Relaxed structures from a DFT study of Ca on C's site in SiC (P63mc)

They can include metastable forms and reference structures, such as a clean host or a free molecule. Learned potentials proposed many of the starting structures, and made any amorphous part.

A periodic cell (C91CaSi92, charge +2), relaxed in r2SCAN:
184
Lattice="1.5389 7.9964 10.0772 10.7724 7.9964 0 -9.2335 10.6619 0" pbc="T T T"
Si 0.005 0.006 0.004
Si -1.531 2.666 0.007
Si -3.088 5.327 -0.001
Si -0.005 5.328 0
Si 6.151 5.346 0.01
Si -1.549 7.982 0.015
Si 1.541 7.984 0.014
Si 4.615 8.001 0.002
Si 7.695 7.999 0.007
Si 0 10.65 0.006
Si -3.092 10.651 0.014
Si 6.153 10.661 -0.001
Si -4.62 13.329 0
Si -1.542 13.335 0.003
C 1.621 2.712 1.822
C 0.001 5.337 1.889
C 3.1 5.35 1.877
C -4.622 7.995 1.881
C -1.542 7.994 1.897
C 1.545 7.995 1.896
C 4.626 8.007 1.889
C 7.708 8.004 1.908
C -6.151 10.657 1.88
C -3.076 10.66 1.894
C 0.002 10.661 1.888
C 3.076 10.662 1.882
C 6.166 10.665 1.892
C 9.264 10.672 1.928
C -4.592 13.335 1.879
C -1.528 13.332 1.885
C 1.539 13.321 1.873
C 4.61 13.323 1.87
C 7.689 13.333 1.887
C -3.069 16.004 1.895
C 0.01 15.997 1.89
C 3.08 15.982 1.874
C 1.563 18.677 1.925
Si 10.903 9.847 2.437
Si -1.542 4.462 2.512
Si 1.564 4.48 2.479
Si -3.085 7.117 2.514
Si 0.002 7.114 2.522
Si 3.09 7.119 2.518
Si 6.159 7.116 2.52
Si -4.615 9.77 2.516
Si -1.536 9.772 2.522
Si 1.54 9.772 2.52
Si 4.617 9.78 2.516
Si 7.706 9.784 2.522
Si -6.113 12.438 2.479
Si -3.064 12.439 2.515
Si 0.005 12.436 2.517
Si 3.077 12.435 2.512
Si 6.15 12.444 2.506
Si -4.607 15.111 2.513
Si -1.535 15.105 2.518
Si 1.545 15.092 2.506
Si 4.62 15.092 2.504
Si 0.014 17.773 2.522
Si 3.093 17.754 2.507
C 1.551 4.498 4.372
C -0.002 7.115 4.416
C 3.079 7.119 4.411
C -4.62 9.78 4.41
C -1.54 9.774 4.415
C 1.528 9.771 4.414
C 4.587 9.769 4.411
C 7.66 9.763 4.434
C -6.107 12.425 4.371
C -3.069 12.429 4.408
C -0.003 12.429 4.413
C 3.071 12.428 4.41
C 6.14 12.445 4.405
C 9.21 12.546 4.396
C -4.619 15.103 4.408
C -1.556 15.078 4.412
C 1.542 15.069 4.405
C 4.648 15.065 4.401
C 7.677 15.158 4.408
C -0.027 17.739 4.434
C 3.153 17.696 4.393
C -3.093 17.762 4.414
Si 3.21 21.404 4.906
Si 0.005 5.353 5.04
Si -1.538 8.008 5.045
Si 1.535 8.001 5.04
Si 4.603 7.999 5.043
Si -3.077 10.657 5.039
Si -0.006 10.657 5.041
Si 3.055 10.658 5.041
Si -4.589 13.326 5.028
Si -1.541 13.305 5.042
Si 1.533 13.299 5.044
Si 4.604 13.309 5.04
Si 7.633 13.428 5.044
Si 3.128 15.888 5.044
Si -6.141 16.016 5.03
Si -3.085 15.98 5.041
Si 6.144 16.013 5.042
Si 4.63 18.657 5.038
Ca 0.88 20.05 5.041
Si 6.078 10.669 5.056
Si -0.026 15.912 5.06
Si -1.595 18.623 5.072
Si 8.507 11.155 5.313
Si 1.599 17.774 5.316
C 3.013 21.288 6.821
C 1.528 7.993 6.928
C 6.115 10.648 6.944
C -3.086 10.655 6.928
C -0.012 10.652 6.931
C 3.06 10.655 6.928
C -4.634 13.312 6.911
C -1.556 13.308 6.929
C 1.527 13.312 6.933
C 4.608 13.319 6.925
C 10.759 13.325 6.921
C 7.673 13.356 6.943
C -6.177 15.983 6.914
C -3.093 15.979 6.925
C 3.086 15.958 6.944
C 6.144 15.999 6.928
C 9.227 15.994 6.933
C -4.631 18.645 6.927
C -1.564 18.638 6.943
C 4.601 18.65 6.918
C -0.031 15.952 6.951
C 1.506 18.602 6.973
C -0.06 21.322 6.973
Si 3.07 19.527 7.54
Si 1.519 22.219 7.54
Si 4.596 22.197 7.516
Si -0.006 8.882 7.569
Si 3.066 8.878 7.557
Si -1.548 11.537 7.566
Si 1.523 11.539 7.559
Si 4.592 11.55 7.557
Si 7.62 11.579 7.61
Si -3.094 14.202 7.557
Si -0.02 14.181 7.572
Si 3.071 14.187 7.569
Si 6.132 14.231 7.567
Si 9.224 14.227 7.568
Si 1.522 16.798 7.614
Si -7.705 16.883 7.56
Si -4.632 16.866 7.555
Si -1.561 16.85 7.574
Si 4.612 16.873 7.567
Si 7.688 16.88 7.565
Si -3.109 19.537 7.572
Si -0.059 19.512 7.62
Si 6.149 19.535 7.555
C 4.628 11.561 9.435
C -3.088 14.208 9.447
C -4.625 16.872 9.445
C 3.065 19.542 9.43
C 6.148 19.538 9.447
C 1.534 22.208 9.431
C 4.596 22.199 9.416
C 3.079 8.884 9.451
C -1.538 11.544 9.465
C 1.539 11.55 9.454
C -0.007 14.205 9.46
C 3.075 14.207 9.458
C 6.153 14.225 9.453
C 9.233 14.219 9.46
C -1.544 16.874 9.46
C 1.534 16.859 9.483
C 4.61 16.879 9.456
C 7.694 16.881 9.461
C 10.775 16.883 9.471
C -3.081 19.544 9.457
C -0.007 19.542 9.475
C -1.55 22.226 9.478
C 3.073 24.88 9.456
Si 3.097 10.674 10.033
Si 4.622 13.332 10.071
Si -3.087 15.985 10.072
Si -4.621 18.648 10.069
Si 4.609 18.655 10.071
Si 3.068 21.316 10.062
Si 6.143 21.316 10.058
Si 1.537 23.988 10.075
Si 4.609 23.977 10.06

A periodic cell (C91CaSi92, charge +4), relaxed in r2SCAN:
184
Lattice="1.5389 7.9964 10.0772 10.7724 7.9964 0 -9.2335 10.6619 0" pbc="T T T"
Si 6.153 5.342 0.016
Si 3.093 5.353 -0.001
Si -1.549 7.987 0.018
Si 1.549 7.987 0.02
Si 4.617 8 0.001
Si -3.081 10.652 0.016
Si 0.002 10.655 0.026
Si 3.076 10.655 0.012
Si -4.599 13.322 0.015
Si -1.537 13.321 0.024
Si 1.547 13.32 0.018
Si 4.616 13.322 0
Si 0.074 1.822 1.388
C 1.587 2.693 1.809
C 9.226 10.668 1.777
C 1.541 18.639 1.764
C 0 5.33 1.882
C 3.081 5.328 1.885
C -4.621 7.994 1.884
C -1.544 7.99 1.897
C 1.544 7.99 1.898
C 4.624 7.995 1.889
C 7.701 7.996 1.89
C -6.158 10.659 1.884
C -3.083 10.657 1.895
C -0.001 10.655 1.902
C 3.08 10.657 1.895
C 6.143 10.674 1.873
C -4.624 13.323 1.895
C -1.541 13.321 1.901
C 1.54 13.319 1.898
C 4.613 13.327 1.887
C 7.691 13.321 1.879
C -3.075 15.996 1.898
C 0.004 15.965 1.878
C 3.069 15.992 1.883
Si 7.649 9.786 2.45
Si -0.015 17.709 2.445
Si -1.536 4.458 2.48
Si 1.537 4.457 2.506
Si -3.082 7.11 2.515
Si 0 7.115 2.521
Si 3.083 7.106 2.522
Si 6.147 7.103 2.526
Si -4.613 9.766 2.521
Si -1.542 9.77 2.524
Si 1.54 9.769 2.523
Si 4.608 9.767 2.516
Si -6.151 12.427 2.514
Si -3.081 12.432 2.526
Si -0.001 12.43 2.526
Si 3.079 12.432 2.52
Si 6.148 12.451 2.511
Si -4.617 15.102 2.521
Si -1.549 15.09 2.52
Si 1.547 15.083 2.518
Si 4.619 15.101 2.51
Si 3.09 17.761 2.476
Ca 0.913 20.018 3.638
C 1.526 4.436 4.402
C 0.001 7.114 4.412
C 3.087 7.104 4.413
C -4.624 9.777 4.411
C -1.543 9.774 4.414
C 1.545 9.773 4.415
C 4.634 9.768 4.409
C 7.769 9.797 4.409
C -6.196 12.435 4.41
C -3.092 12.44 4.414
C -0.005 12.437 4.416
C 3.08 12.436 4.413
C 6.157 12.441 4.406
C 9.232 12.478 4.397
C -4.615 15.104 4.411
C -1.542 15.108 4.41
C 1.541 15.093 4.414
C 4.628 15.1 4.404
C 7.688 15.119 4.41
C -3.057 17.779 4.418
C 0.045 17.788 4.412
C 3.095 17.761 4.398
Si 0.013 5.354 5.036
Si -1.54 8.003 5.032
Si 1.546 7.997 5.024
Si 4.622 7.993 5.038
Si -3.082 10.662 5.031
Si -0.002 10.659 5.024
Si 3.082 10.662 5.024
Si 6.142 10.678 5.039
Si -4.626 13.333 5.041
Si -1.546 13.322 5.032
Si 1.536 13.307 5.037
Si 4.611 13.325 5.032
Si 7.655 13.373 5.043
Si 3.095 15.926 5.047
Si -6.146 15.987 5.032
Si -3.079 15.992 5.043
Si 6.152 16.004 5.042
Si -0.004 15.938 5.052
Si -1.541 18.654 5.071
Si 4.634 18.667 5.052
Si 3.071 21.347 5.126
Si 8.991 10.926 5.298
Si 1.614 18.208 5.324
C 1.539 7.987 6.916
C -3.09 10.658 6.915
C -0.007 10.662 6.917
C 3.087 10.663 6.916
C 6.171 10.659 6.92
C -4.626 13.324 6.924
C -1.547 13.333 6.914
C 1.538 13.323 6.929
C 4.622 13.334 6.915
C 7.691 13.328 6.932
C 10.764 13.316 6.918
C -6.153 15.98 6.915
C -3.079 15.994 6.925
C 0.001 15.988 6.935
C 3.076 15.986 6.934
C 6.153 15.997 6.926
C 9.228 15.988 6.921
C -4.613 18.657 6.928
C -1.532 18.658 6.938
C 4.609 18.656 6.931
C 3.074 21.321 6.983
C 1.543 18.632 7.05
C -0.017 21.339 7.053
Si -0.004 8.881 7.511
Si 3.076 8.884 7.516
Si 1.537 11.542 7.516
Si -1.563 11.559 7.513
Si 4.634 11.563 7.517
Si -7.691 16.857 7.516
Si 7.653 11.58 7.63
Si -3.086 14.216 7.553
Si -0.009 14.2 7.558
Si 3.082 14.202 7.561
Si 6.152 14.229 7.561
Si 9.233 14.218 7.556
Si 1.538 16.813 7.643
Si -4.619 16.876 7.553
Si -1.546 16.87 7.571
Si 4.621 16.879 7.569
Si 7.691 16.884 7.55
Si -3.082 19.545 7.565
Si -0.022 19.533 7.615
Si 3.105 19.549 7.61
Si 6.153 19.547 7.556
Si 1.555 22.226 7.607
Si 4.626 22.211 7.575
C 3.076 8.891 9.438
C 1.545 11.542 9.438
C -1.591 11.579 9.402
C 4.683 11.586 9.403
C -3.088 14.22 9.447
C -0.004 14.21 9.45
C -4.623 16.882 9.447
C 7.696 16.884 9.449
C 10.77 16.878 9.423
C 6.142 19.545 9.448
C 3.077 24.815 9.403
C 3.082 14.209 9.452
C 6.164 14.226 9.453
C 9.237 14.212 9.453
C -1.54 16.878 9.458
C 1.539 16.861 9.499
C 4.615 16.878 9.458
C -3.077 19.549 9.455
C -0.003 19.54 9.482
C 3.078 19.54 9.481
C -1.539 22.221 9.494
C 1.541 22.2 9.479
C 4.621 22.204 9.462
Si 1.533 7.9 9.924
Si -0.085 10.702 9.928
Si 3.182 10.721 9.928
Si -1.555 13.345 10.064
Si 1.539 13.343 10.073
Si -3.082 15.992 10.074
Si 9.22 15.985 10.059
Si -4.603 18.647 10.073
Si 7.668 18.66 10.053
Si 1.53 23.965 10.065
Si 4.628 23.968 10.068

A periodic cell (C91CaSi92, charge -1, atomic moments summing to 0.5 μB), relaxed in r2SCAN:
184
Lattice="1.5389 7.9964 10.0772 10.7724 7.9964 0 -9.2335 10.6619 0" pbc="T T T"
Si 3.072 5.329 0.001
Si 6.147 5.333 0.001
Si -1.546 7.989 0.006
Si 1.541 7.99 0.007
Si -3.079 10.661 0.006
Si 0 10.656 0.007
Si 3.08 10.663 0.004
Si -4.629 13.332 0
Si 1.542 13.335 0.002
Si 0.033 1.775 1.557
C 9.172 10.69 1.822
C 1.599 2.703 1.875
C 0 5.327 1.869
C 3.08 5.335 1.889
C -4.623 7.997 1.881
C -1.546 7.989 1.89
C 1.541 7.991 1.89
C 4.618 8.002 1.886
C 7.692 7.997 1.87
C -6.162 10.664 1.883
C -3.081 10.659 1.891
C -0.004 10.659 1.89
C 3.071 10.663 1.887
C 6.13 10.674 1.861
C -4.616 13.326 1.89
C -1.54 13.329 1.884
C 1.536 13.332 1.886
C 4.607 13.331 1.869
C 7.677 13.333 1.867
C -3.079 15.997 1.889
C -0.001 15.994 1.886
C 3.078 15.996 1.881
C 1.537 18.603 1.882
Si 1.546 4.446 2.527
Si -1.556 4.463 2.482
Si -3.089 7.106 2.519
Si -0.002 7.1 2.514
Si 3.083 7.107 2.519
Si 6.157 7.109 2.513
Si -4.621 9.773 2.517
Si -1.543 9.768 2.517
Si 1.535 9.77 2.516
Si 4.606 9.777 2.52
Si 7.641 9.778 2.471
Si -6.15 12.438 2.528
Si -3.076 12.441 2.515
Si -0.002 12.441 2.512
Si 3.073 12.442 2.512
Si 6.136 12.448 2.503
Si -4.617 15.103 2.518
Si -1.539 15.107 2.514
Si 1.541 15.111 2.513
Si 4.612 15.102 2.511
Si -0.001 17.765 2.517
Si 3.082 17.765 2.525
Ca 0.849 20.609 3.919
C 1.556 4.439 4.42
C 0 7.093 4.404
C 3.089 7.108 4.408
C -4.602 9.764 4.409
C -1.538 9.764 4.405
C 1.531 9.768 4.404
C 4.602 9.779 4.408
C 7.647 9.755 4.38
C -6.099 12.418 4.419
C -3.057 12.438 4.408
C 0.002 12.438 4.402
C 3.066 12.44 4.403
C 6.107 12.457 4.377
C 9.25 12.455 4.37
C -4.606 15.102 4.411
C -1.529 15.11 4.409
C 1.543 15.111 4.405
C 4.623 15.087 4.406
C 7.682 15.096 4.407
C 3.15 17.707 4.418
C -3.064 17.772 4.405
C 0.023 17.793 4.423
Si 0.011 5.312 5.034
Si -1.548 7.979 5.02
Si 1.54 7.987 5.023
Si 4.626 8.002 5.023
Si -3.07 10.657 5.027
Si -0.004 10.658 5.022
Si 3.067 10.661 5.025
Si -4.593 13.324 5.036
Si -1.528 13.331 5.027
Si 1.534 13.333 5.02
Si 4.602 13.325 5.028
Si -6.146 15.988 5.035
Si -3.07 15.996 5.032
Si 0.011 16.003 5.038
Si 3.099 15.96 5.042
Si 6.155 15.986 5.033
Si 4.648 18.648 5.041
Si -1.535 18.66 5.048
Si 6.13 10.701 5.067
Si 7.649 13.308 5.067
Si 3.146 21.279 5.107
Si 1.665 18.524 5.17
Si 8.481 11.1 5.409
C 1.539 7.988 6.905
C -3.082 10.659 6.912
C -0.008 10.663 6.903
C 3.063 10.663 6.906
C -4.606 13.329 6.924
C -1.536 13.331 6.911
C 1.536 13.341 6.898
C 4.612 13.327 6.92
C 10.762 13.317 6.919
C -6.15 15.989 6.92
C -3.072 15.994 6.92
C 0.001 15.995 6.928
C 3.079 15.984 6.932
C 6.142 16.002 6.922
C 9.225 15.989 6.897
C -4.608 18.646 6.901
C -1.536 18.666 6.932
C 4.617 18.661 6.931
C 6.098 10.643 6.963
C 7.676 13.38 6.967
C 1.559 18.616 7.019
C 0.021 21.304 7.019
C 3.109 21.325 6.988
Si -0.012 8.875 7.514
Si 3.09 8.876 7.521
Si -1.547 11.553 7.534
Si 1.531 11.566 7.515
Si -3.072 14.217 7.55
Si -0.001 14.216 7.546
Si -7.696 16.871 7.542
Si -4.616 16.88 7.547
Si 7.691 16.878 7.542
Si 4.594 11.55 7.561
Si 7.642 11.575 7.564
Si 3.079 14.21 7.553
Si 6.141 14.235 7.571
Si 9.225 14.224 7.559
Si -1.538 16.884 7.558
Si 1.544 16.85 7.596
Si 4.612 16.885 7.558
Si -3.093 19.545 7.567
Si 0.009 19.532 7.58
Si 3.089 19.548 7.592
Si 6.158 19.548 7.551
Si 1.553 22.207 7.57
Si 4.634 22.218 7.572
C 3.12 8.865 9.388
C -1.548 11.554 9.413
C 1.538 11.597 9.38
C 4.615 11.563 9.438
C -3.077 14.218 9.441
C -0.005 14.218 9.441
C 3.079 14.219 9.447
C -4.613 16.88 9.444
C 7.686 16.882 9.439
C 10.733 16.855 9.381
C 6.151 19.551 9.442
C 3.078 24.872 9.427
C 6.143 14.225 9.462
C 9.231 14.211 9.452
C -1.539 16.882 9.452
C 1.537 16.863 9.479
C 4.611 16.886 9.454
C -3.073 19.544 9.459
C 0 19.542 9.468
C 3.081 19.546 9.476
C -1.558 22.22 9.47
C 1.539 22.216 9.462
C 4.626 22.221 9.46
Si 1.539 8.024 10.018
Si 0.023 10.646 9.994
Si 3.059 10.655 10.016
Si 9.226 15.988 10.049
Si 7.693 18.663 10.049
Si -1.543 13.322 10.055
Si 1.539 13.333 10.051
Si -3.08 15.991 10.071
Si 6.15 15.998 10.076
Si -4.612 18.656 10.063
Si -0.01 21.331 10.072
Si 6.155 21.329 10.067
Si 1.543 23.996 10.072
Si 4.615 23.998 10.07

A periodic cell (C91CaSi92, charge +1, atomic moments summing to 0.4 μB), relaxed in r2SCAN:
184
Lattice="1.5389 7.9964 10.0772 10.7724 7.9964 0 -9.2335 10.6619 0" pbc="T T T"
Si 0.005 0.007 0.005
Si -1.532 2.666 0.008
Si -3.087 5.327 0.006
Si -0.004 5.327 0.005
Si 3.084 5.337 0.001
Si 6.153 5.344 0.012
Si -4.625 7.989 0.002
Si -1.545 7.983 0.014
Si 1.54 7.987 0.013
Si 4.616 8.003 0.007
Si 7.697 8 0.009
Si 0.002 10.644 0.004
Si -3.089 10.651 0.018
Si 6.155 10.659 0.004
Si -4.615 13.332 0.002
Si -1.543 13.336 0.005
Si 0 15.994 0.003
C 1.619 2.711 1.83
C 0.002 5.338 1.891
C 3.1 5.35 1.884
C -4.622 7.995 1.888
C -1.542 7.994 1.898
C 1.544 7.996 1.898
C 4.625 8.005 1.894
C 7.706 8.003 1.905
C -6.149 10.658 1.882
C -3.075 10.66 1.898
C 0.002 10.657 1.889
C 3.078 10.661 1.886
C 6.164 10.665 1.895
C 9.26 10.674 1.923
C -4.591 13.334 1.883
C -1.528 13.33 1.888
C 1.538 13.316 1.872
C 4.607 13.325 1.871
C 7.689 13.332 1.892
C -3.067 16.001 1.898
C 0.01 15.996 1.893
C 3.078 15.983 1.878
C 1.563 18.674 1.918
Si 10.895 9.843 2.441
Si -1.539 4.462 2.52
Si 1.563 4.481 2.487
Si -3.084 7.116 2.523
Si 0.001 7.115 2.525
Si 3.087 7.121 2.522
Si 6.16 7.113 2.522
Si -4.614 9.77 2.522
Si -1.537 9.77 2.525
Si 1.54 9.773 2.523
Si 4.618 9.778 2.522
Si 7.706 9.781 2.526
Si -6.113 12.438 2.486
Si -3.062 12.439 2.519
Si 0.004 12.433 2.519
Si 3.076 12.435 2.515
Si 6.145 12.447 2.51
Si -4.605 15.11 2.518
Si -1.532 15.104 2.526
Si 1.544 15.086 2.51
Si 4.618 15.095 2.515
Si 0.012 17.775 2.526
Si 3.093 17.758 2.515
C 1.556 4.504 4.379
C -0.001 7.12 4.418
C 3.08 7.123 4.416
C -4.618 9.779 4.415
C -1.54 9.774 4.418
C 1.529 9.773 4.417
C 4.593 9.771 4.416
C 7.663 9.755 4.428
C -6.101 12.428 4.378
C -3.066 12.429 4.411
C -0.003 12.426 4.415
C 3.073 12.426 4.413
C 6.129 12.452 4.399
C 9.223 12.538 4.397
C 1.544 15.05 4.396
C -4.615 15.105 4.412
C -1.547 15.08 4.419
C 4.637 15.073 4.409
C 7.678 15.15 4.415
C -0.037 17.748 4.424
C 3.153 17.717 4.391
C -3.094 17.761 4.416
Si 3.224 21.413 4.921
Si 0.003 5.356 5.042
Si -1.542 8.007 5.045
Si 1.535 8.004 5.042
Si 4.607 8.003 5.045
Si -3.078 10.656 5.041
Si -0.007 10.657 5.044
Si 3.06 10.657 5.043
Si -4.584 13.327 5.031
Si -1.536 13.308 5.043
Si 1.535 13.296 5.042
Si 4.604 13.315 5.04
Si -6.137 16.02 5.034
Si -3.076 15.979 5.042
Si 6.141 16.009 5.044
Si 4.628 18.656 5.038
Si 6.095 10.68 5.062
Si 7.634 13.408 5.055
Si 0 15.924 5.07
Si 3.103 15.906 5.059
Si -1.591 18.624 5.065
Ca 0.898 20.052 5.051
Si 8.482 11.163 5.332
Si 1.591 17.738 5.34
C 3.021 21.293 6.833
C 1.533 7.994 6.931
C -3.087 10.656 6.93
C -0.009 10.656 6.933
C 3.063 10.656 6.931
C -4.629 13.316 6.915
C -1.552 13.307 6.931
C 1.532 13.315 6.934
C 4.615 13.315 6.928
C 10.758 13.329 6.925
C -6.171 15.986 6.917
C -3.092 15.981 6.927
C 6.148 16.002 6.93
C 9.232 15.999 6.934
C -4.627 18.648 6.93
C -1.559 18.64 6.945
C 4.603 18.649 6.921
C 6.113 10.645 6.953
C 7.674 13.371 6.956
C -0.04 15.944 6.964
C 3.105 15.945 6.961
C 1.511 18.621 6.986
C -0.044 21.32 6.984
Si 3.071 19.526 7.547
Si 1.519 22.221 7.548
Si 4.6 22.201 7.52
Si -0.003 8.886 7.566
Si 3.07 8.88 7.559
Si -1.548 11.538 7.565
Si 1.527 11.543 7.561
Si 4.597 11.548 7.562
Si 7.627 11.584 7.594
Si -3.087 14.204 7.559
Si -0.018 14.182 7.577
Si 3.081 14.186 7.577
Si 6.135 14.236 7.573
Si 9.222 14.233 7.571
Si -1.557 16.85 7.579
Si 1.529 16.798 7.586
Si -7.702 16.883 7.56
Si -4.627 16.87 7.558
Si 4.615 16.868 7.571
Si 7.69 16.88 7.564
Si -3.103 19.539 7.576
Si -0.05 19.516 7.627
Si 6.148 19.538 7.556
C 4.63 11.563 9.442
C -4.623 16.875 9.449
C 3.07 19.542 9.437
C 6.152 19.54 9.448
C 1.537 22.21 9.439
C 4.598 22.201 9.42
C 3.081 8.887 9.454
C -1.539 11.545 9.464
C 1.541 11.547 9.457
C -3.086 14.21 9.45
C -0.006 14.202 9.466
C 3.076 14.205 9.467
C 6.152 14.227 9.462
C 9.236 14.22 9.463
C -1.545 16.875 9.466
C 1.534 16.857 9.476
C 4.613 16.881 9.461
C 7.696 16.881 9.459
C 10.776 16.883 9.467
C -3.078 19.545 9.463
C -0.006 19.542 9.482
C -1.548 22.226 9.475
C 3.076 24.881 9.456
Si 3.1 10.676 10.041
Si -4.618 18.651 10.073
Si 4.614 18.656 10.076
Si 3.071 21.314 10.067
Si 6.144 21.318 10.062
Si 4.611 23.98 10.066

A periodic cell (C91CaSi92, charge +3, atomic moments summing to 0.5 μB), relaxed in r2SCAN:
184
Lattice="1.5389 7.9964 10.0772 10.7724 7.9964 0 -9.2335 10.6619 0" pbc="T T T"
Si 0.003 0.009 0.001
Si -1.532 2.665 0.005
Si -3.09 5.327 0.001
Si -0.007 5.329 0.002
Si 6.151 5.348 0.015
Si -1.554 7.981 0.019
Si 1.545 7.985 0.019
Si 4.616 8.002 0.003
Si 7.695 8 0.01
Si -3.093 10.65 0.015
Si 0.001 10.654 0.01
Si 6.153 10.659 0.001
Si -4.623 13.327 0.008
Si -1.539 13.331 0.007
C 1.624 2.716 1.825
C -0.001 5.34 1.892
C 3.097 5.352 1.877
C -4.621 7.996 1.884
C -1.542 7.997 1.898
C 1.541 7.997 1.897
C 4.622 8.003 1.89
C 7.706 8.002 1.917
C -6.152 10.656 1.886
C -3.077 10.66 1.892
C 0 10.661 1.889
C 3.073 10.662 1.882
C 6.162 10.663 1.895
C 9.264 10.671 1.932
C -4.593 13.333 1.883
C -1.53 13.328 1.886
C 1.536 13.32 1.879
C 4.609 13.321 1.876
C 7.689 13.333 1.891
C -3.072 16.001 1.897
C 0.006 15.994 1.891
C 3.078 15.98 1.878
C 1.562 18.678 1.928
Si 10.906 9.851 2.421
Si -1.544 4.463 2.509
Si 1.562 4.484 2.482
Si -3.083 7.119 2.511
Si 0 7.117 2.524
Si 3.084 7.12 2.519
Si 6.154 7.112 2.521
Si -4.613 9.77 2.518
Si -1.538 9.774 2.523
Si 1.537 9.773 2.522
Si 4.61 9.775 2.509
Si 7.702 9.784 2.517
Si -6.113 12.437 2.483
Si -3.065 12.437 2.516
Si 0.002 12.434 2.52
Si 3.074 12.434 2.512
Si 6.151 12.441 2.503
Si -4.612 15.11 2.514
Si -1.54 15.101 2.514
Si 1.541 15.092 2.504
Si 4.623 15.092 2.5
Si 0.014 17.768 2.515
Si 3.092 17.751 2.502
C 1.547 4.501 4.374
C -0.004 7.12 4.417
C 3.074 7.12 4.412
C -4.619 9.78 4.411
C -1.541 9.78 4.415
C 1.524 9.774 4.415
C 4.576 9.763 4.407
C 7.658 9.768 4.437
C -6.107 12.422 4.374
C -3.071 12.428 4.408
C -0.002 12.433 4.415
C 3.073 12.431 4.411
C 6.153 12.435 4.411
C 9.209 12.536 4.403
C -4.625 15.102 4.409
C -1.569 15.073 4.409
C 1.539 15.082 4.411
C 4.657 15.061 4.399
C 7.682 15.164 4.406
C -0.022 17.731 4.437
C 3.146 17.696 4.397
C -3.096 17.761 4.416
Si 3.216 21.409 4.907
Si 0.007 5.362 5.046
Si -1.533 8.017 5.046
Si 1.533 8.004 5.042
Si 4.597 7.994 5.045
Si -3.077 10.659 5.042
Si -0.008 10.659 5.044
Si 3.047 10.658 5.043
Si -4.589 13.326 5.03
Si -1.545 13.299 5.044
Si 1.532 13.298 5.047
Si 4.607 13.305 5.044
Si 7.63 13.447 5.041
Si 3.142 15.871 5.039
Si -6.144 16.019 5.033
Si -3.095 15.978 5.042
Si 6.15 16.017 5.043
Si 4.636 18.657 5.043
Ca 0.88 20.05 5.027
Si 6.052 10.657 5.05
Si -0.051 15.892 5.055
Si -1.601 18.617 5.079
Si 8.494 11.163 5.311
Si 1.601 17.76 5.312
C 3.006 21.284 6.825
C 1.528 7.995 6.93
C -3.087 10.656 6.93
C -0.01 10.657 6.933
C 3.064 10.657 6.93
C 6.125 10.653 6.939
C -4.635 13.315 6.913
C -1.555 13.311 6.931
C 1.528 13.315 6.933
C 4.608 13.323 6.926
C 7.676 13.342 6.937
C 10.758 13.329 6.925
C -6.176 15.985 6.917
C -3.094 15.979 6.926
C -0.024 15.959 6.945
C 3.077 15.967 6.936
C 6.147 15.996 6.927
C 9.227 15.995 6.933
C -4.632 18.649 6.929
C -1.568 18.637 6.946
C 4.605 18.648 6.919
C 1.51 18.598 6.961
C -0.062 21.328 6.961
Si 3.077 19.523 7.544
Si 1.52 22.228 7.545
Si 4.597 22.2 7.521
Si -0.006 8.885 7.567
Si 3.064 8.88 7.56
Si -1.548 11.538 7.567
Si 1.524 11.54 7.563
Si 4.592 11.553 7.56
Si 7.617 11.58 7.637
Si -3.094 14.202 7.559
Si -0.018 14.18 7.574
Si 3.068 14.187 7.573
Si 6.132 14.23 7.57
Si 9.227 14.23 7.57
Si -1.565 16.849 7.578
Si 1.52 16.794 7.64
Si -7.702 16.886 7.562
Si -4.632 16.869 7.559
Si 4.616 16.874 7.569
Si 7.689 16.882 7.567
Si -3.112 19.536 7.578
Si -0.066 19.507 7.619
Si 6.151 19.538 7.558
C 4.631 11.562 9.436
C -3.09 14.208 9.45
C -4.626 16.874 9.448
C 3.065 19.542 9.433
C 6.15 19.539 9.448
C 1.533 22.208 9.434
C 4.596 22.198 9.421
C 3.079 8.887 9.454
C -1.539 11.544 9.467
C 1.539 11.55 9.457
C -0.01 14.207 9.461
C 3.074 14.211 9.46
C 6.155 14.224 9.454
C 9.232 14.219 9.462
C -1.546 16.873 9.461
C 1.532 16.861 9.493
C 4.609 16.879 9.455
C 7.695 16.88 9.461
C 10.773 16.882 9.47
C -3.083 19.545 9.461
C -0.008 19.542 9.47
C -1.548 22.222 9.488
C 3.073 24.881 9.46
Si 3.1 10.676 10.035
Si 4.622 13.334 10.073
Si -3.09 15.984 10.075
Si -4.624 18.648 10.073
Si 4.612 18.655 10.072
Si 3.069 21.316 10.067
Si 6.144 21.314 10.061
Si 1.537 23.99 10.074
Si 4.609 23.978 10.062
